Relaxed structures: Fm-3m Cu(100) on I-42m Cu2WS4(001)

9 cells of Cu(100) on 2 of Cu2WS4(001), with [01-1] along [110]; the film is strained by +0.8% and +0.8% in the plane and −1.1% along its normal. The learned potential PET-MAD placed the film on the substrate, for up to three pairs of terminations. DFT then relaxed up to 6 Å on each side of the interface, with the rest of the substrate held and the rest of the film rigid, and the same atoms of each slab alone.

The interface (Cu79S32W8), relaxed in r2SCAN+rVV10:
119
Lattice="5.3975 5.3975 0 -5.3975 5.3975 0 0 0 43.2" pbc="T T F"
S 1.407 1.408 6.576
S -1.409 3.987 6.576
S 3.988 3.987 6.576
S 1.407 6.806 6.576
Cu 0 2.694 7.879
W 2.698 2.698 7.864
Cu -2.701 5.398 7.875
Cu 2.697 5.398 7.875
Cu 0 8.092 7.879
W 2.698 8.096 7.864
S 1.409 3.984 9.162
S -1.416 6.807 9.162
S 3.982 6.808 9.162
S 1.409 9.381 9.162
S 1.288 1.288 11.694
S -1.288 4.109 11.694
S 4.109 4.109 11.694
S 1.288 6.685 11.694
W 0 0 12.983
Cu 0 2.699 12.983
Cu -2.699 5.397 12.983
W 0 5.397 12.983
Cu 2.699 5.397 12.983
Cu 0 8.096 12.983
S -1.288 1.288 14.272
S -4.109 4.109 14.272
S 1.288 4.109 14.272
S -1.288 6.685 14.272
S 1.411 1.411 16.746
S -1.411 3.987 16.746
S 3.987 3.987 16.746
S 1.411 6.808 16.746
W -2.699 2.699 18.035
Cu 0 2.699 18.035
W 2.699 2.699 18.035
Cu -2.699 5.397 18.035
Cu 2.699 5.397 18.035
Cu 0 8.096 18.035
S -1.411 1.411 19.324
S -3.987 3.987 19.324
S 1.411 3.987 19.324
S -1.411 6.808 19.324
S -1.295 4.072 21.673
S -3.993 6.659 21.671
S 1.338 6.706 21.675
S -1.25 9.402 21.674
Cu 0.065 2.664 22.867
Cu 2.747 5.347 22.87
W -5.344 5.357 22.89
W 0.053 5.357 22.896
Cu -2.646 5.37 23.001
Cu 0.042 8.057 23.006
S -1.277 1.292 24.14
S -4.086 4.102 24.327
S 1.334 4.077 24.29
S -1.123 6.533 24.483
Cu -4.988 5.017 26.343
Cu -1.413 1.44 26.361
Cu -3.204 3.231 26.364
Cu 0.425 3.218 26.356
Cu -1.411 5.039 26.406
Cu 2.206 5.001 26.355
Cu 0.385 6.837 26.406
Cu -3.186 6.83 26.456
Cu -1.404 8.613 26.457
Cu 0.398 1.42 28.099
Cu -1.393 3.23 28.087
Cu 2.199 3.227 28.15
Cu -3.199 5.019 28.143
Cu 0.407 5.019 28.124
Cu 4.006 5.029 28.1
Cu 2.195 6.819 28.088
Cu 0.407 8.625 28.144
Cu -1.39 6.816 28.189
Cu -1.399 1.428 29.876
Cu -3.185 3.213 29.89
Cu 0.394 3.214 29.886
Cu -5 5.03 29.894
Cu -1.391 5.004 29.899
Cu 2.212 5.032 29.887
Cu -3.207 6.818 29.905
Cu 0.422 6.818 29.899
Cu -1.392 8.633 29.905
Cu 0.405 1.423 31.673
Cu -1.394 3.222 31.673
Cu 2.205 3.222 31.673
Cu -3.193 5.021 31.673
Cu 0.405 5.021 31.673
Cu 4.004 5.021 31.673
Cu -1.394 6.82 31.673
Cu 2.205 6.82 31.673
Cu 0.405 8.619 31.673
Cu -1.394 1.423 33.405
Cu -3.193 3.223 33.405
Cu 0.405 3.223 33.405
Cu -4.992 5.022 33.405
Cu -1.394 5.022 33.405
Cu 2.204 5.022 33.405
Cu -3.193 6.821 33.405
Cu 0.405 6.821 33.405
Cu -1.394 8.62 33.405
Cu 0.403 1.422 35.164
Cu -1.397 3.221 35.164
Cu 2.202 3.221 35.164
Cu -3.196 5.02 35.164
Cu 0.403 5.02 35.164
Cu 4.001 5.02 35.164
Cu -1.397 6.819 35.164
Cu 2.202 6.819 35.164
Cu 0.403 8.618 35.164
Cu -1.397 1.421 36.861
Cu -3.196 3.22 36.861
Cu 0.402 3.22 36.861
Cu -4.995 5.019 36.861
Cu -1.397 5.019 36.861
Cu 2.201 5.019 36.861
Cu -3.196 6.819 36.861
Cu 0.402 6.819 36.861
Cu -1.397 8.618 36.861

The strained slab of Fm-3m Cu(100) alone (Cu63), relaxed in r2SCAN+rVV10:
63
Lattice="5.3975 5.3975 0 -5.3975 5.3975 0 0 0 24" pbc="T T F"
Cu -1.356 1.391 6.751
Cu -3.155 3.19 6.751
Cu 0.442 3.191 6.751
Cu -4.955 4.989 6.751
Cu -1.357 4.99 6.751
Cu 2.242 4.99 6.751
Cu -3.156 6.789 6.751
Cu 0.442 6.789 6.751
Cu -1.358 8.588 6.751
Cu 0.443 1.391 8.459
Cu -1.356 3.19 8.459
Cu 2.241 3.19 8.459
Cu -3.156 4.989 8.459
Cu 0.442 4.99 8.459
Cu 4.041 4.989 8.459
Cu -1.357 6.789 8.459
Cu 2.242 6.789 8.459
Cu 0.442 8.588 8.459
Cu -1.356 1.391 10.224
Cu -3.155 3.191 10.224
Cu 0.443 3.19 10.224
Cu -4.955 4.99 10.224
Cu -1.356 4.99 10.223
Cu 2.242 4.99 10.224
Cu -3.155 6.789 10.224
Cu 0.443 6.789 10.224
Cu -1.356 8.588 10.224
Cu 0.443 1.392 12.002
Cu -1.356 3.191 12.002
Cu 2.242 3.191 12.002
Cu -3.155 4.99 12.002
Cu 0.443 4.99 12.002
Cu 4.042 4.99 12.002
Cu -1.356 6.789 12.002
Cu 2.242 6.789 12.002
Cu 0.443 8.588 12.002
Cu -1.356 1.392 13.734
Cu -3.155 3.192 13.734
Cu 0.443 3.192 13.734
Cu -4.955 4.991 13.734
Cu -1.356 4.991 13.734
Cu 2.242 4.991 13.734
Cu -3.155 6.79 13.734
Cu 0.443 6.79 13.734
Cu -1.356 8.589 13.734
Cu 0.44 1.391 15.493
Cu -1.359 3.19 15.493
Cu 2.24 3.19 15.493
Cu -3.158 4.989 15.493
Cu 0.44 4.989 15.493
Cu 4.039 4.989 15.493
Cu -1.359 6.788 15.493
Cu 2.24 6.788 15.493
Cu 0.44 8.587 15.493
Cu -1.359 1.39 17.191
Cu -3.158 3.189 17.191
Cu 0.44 3.189 17.191
Cu -4.957 4.988 17.191
Cu -1.359 4.988 17.191
Cu 2.239 4.988 17.191
Cu -3.158 6.788 17.191
Cu 0.44 6.788 17.191
Cu -1.359 8.587 17.191
